Relaxed structures from a DFT study of an adlayer of N(CH3)2 on Mo/Si-terminated tetragonal MoSi2(110)

They can include metastable forms and reference structures, such as a clean host or a free molecule. Learned potentials proposed many of the starting structures, and made any amorphous part.

A slab (C18H54Mo28N9Si56), relaxed in rev-vdW-DF2 with the first 42 atoms held:
165
Lattice="12.0174 0 0 -6.0044 10.4182 0 0 0 25" pbc="T T F"
Si 10.746 0.245 6
Mo 8.155 0.744 6
Si 5.564 1.243 6
Si 3.021 1.733 6
Mo 0.43 2.232 6
Si 9.857 2.732 6
Si 7.314 3.222 6
Mo 4.723 3.721 6
Si 2.132 4.22 6
Si -0.411 4.71 6
Mo -3.002 5.209 6
Si 6.424 5.708 6
Si 3.881 6.198 6
Mo 1.29 6.697 6
Si -1.301 7.197 6
Si -3.844 7.686 6
Mo 5.583 8.186 6
Si 2.992 8.685 6
Si 0.449 9.175 6
Mo -2.142 9.674 6
Si -4.733 10.173 6
Mo 0 0 8.274
Si 9.426 0.499 8.274
Si 6.884 0.989 8.274
Mo 4.293 1.488 8.274
Si 1.702 1.988 8.274
Si -0.841 2.477 8.274
Mo 8.585 2.977 8.274
Si 5.994 3.476 8.274
Si 3.451 3.966 8.274
Mo 0.86 4.465 8.274
Si -1.731 4.964 8.274
Si 7.744 5.454 8.274
Mo 5.153 5.953 8.274
Si 2.562 6.452 8.274
Si 0.019 6.942 8.274
Mo -2.572 7.441 8.274
Si 6.854 7.941 8.274
Si 4.312 8.431 8.274
Mo 1.721 8.93 8.274
Si -0.871 9.429 8.274
Si -3.413 9.919 8.274
Mo 1.286 6.675 10.443
Mo 5.606 8.246 10.446
Mo 0.439 2.213 10.483
Si 9.87 2.741 10.506
Si 7.32 3.134 10.514
Si 2.163 4.215 10.525
Si -0.396 4.73 10.543
Si 6.412 5.853 10.494
Si 3.867 6.237 10.507
Si 0.45 9.127 10.548
Mo -2.157 9.653 10.536
Si 10.76 0.23 10.618
Mo 8.155 0.721 10.583
Si 5.511 1.226 10.592
Si 3.018 1.731 10.631
Mo 4.741 3.708 10.554
Mo -3.002 5.228 10.562
Si -1.307 7.176 10.629
Si -3.849 7.678 10.624
Si 3.014 8.641 10.608
Si -4.742 10.186 10.577
Si 6.845 4.537 12.391
Si -0.856 2.483 12.593
Si 2.503 6.443 12.646
Si 6.838 1.163 12.721
Mo 8.719 3.063 12.732
Mo 0.952 4.41 12.679
Mo 5.049 6.11 12.658
Si 6.721 7.946 12.724
Mo 1.642 8.75 12.732
Si -0.865 9.11 12.701
Si -3.458 10.006 12.723
Si 9.386 0.322 12.825
Si 3.498 3.87 12.796
Si -1.581 5.104 12.752
Mo 4.307 1.339 12.938
Mo -0.007 0.056 12.965
Mo -2.733 7.466 13.139
Si 1.693 2.063 13.164
Si 0.305 6.677 13.718
Si 4.138 8.354 13.676
N 7.955 0.732 14.24
H 5.705 3.168 14.244
N 4.324 4.72 14.256
Si 8.502 5.113 14.318
H -0.747 2.556 14.647
H 8.969 2.598 14.606
N 1.262 3.13 14.722
H 1.848 9.068 14.726
H 7.176 2.589 14.938
C 5.394 3.993 14.9
N 11.785 0.221 15.046
N 4.313 1.192 15.039
H 10.125 1.448 14.976
C 8.074 1.979 14.961
H 2.479 5.36 15.02
H -1.25 9.572 15.036
H 0.34 10.068 15.038
H 6.25 4.646 15.081
H 6.513 8.117 15.118
H -3.068 10.008 15.12
C 1.426 10.068 15.053
H 2.203 1.155 15.184
N -2.521 7.926 15.156
C -0.073 3.154 15.263
H -0.472 4.165 15.252
C 3.541 5.445 15.259
H 3.796 6.498 15.277
H 5.755 6.544 15.307
C 3.08 0.605 15.515
N 0.381 6.426 15.513
N 4.439 8.212 15.495
C 10.54 0.677 15.607
H 2.176 7.454 15.64
H 3.163 3.159 15.672
C 5.726 7.588 15.672
H -0.488 8.132 15.673
C -1.417 8.698 15.677
H 3.805 10.288 15.667
C 2.107 3.238 15.921
H 5.067 3.593 15.866
H -1.513 5.624 15.947
H 7.826 6.965 15.941
H -4.572 9.68 15.895
H 6.116 1.788 16.035
H 8.362 1.805 16.007
N 8.338 4.602 16.103
H 1.766 10.155 16.098
C 5.142 1.353 16.23
H 10.037 3.342 16.242
C -5.434 10.264 16.183
H -0.1 2.753 16.294
H 3.727 5.042 16.265
C 1.396 7.073 16.292
C -3.337 7.53 16.282
C -0.596 5.936 16.45
H 1.888 4.167 16.46
H 3.047 0.538 16.619
H 10.663 1.09 16.628
H 1.852 2.423 16.618
H 6.54 5.62 16.694
H 6 7.585 16.738
H -1.616 9.043 16.706
H 5.303 0.397 16.76
H 0.889 0.735 16.765
H -3.692 8.416 16.844
C 3.851 8.416 16.817
H 2.892 8.93 16.798
C 9.285 3.808 16.869
H 0.985 7.907 16.908
H 6.007 9.66 16.898
H 4.627 2.006 16.966
H -0.186 5.101 17.048
H 1.848 6.361 17.009
H -2.784 6.922 17.014
C 7.338 5.001 17.092
H -0.86 6.727 17.179
H 3.7 7.448 17.335
H 8.761 3.011 17.436
H 6.865 4.094 17.521
H 4.505 9.017 17.474
H -2.218 4.423 17.634
H 7.805 5.548 17.937
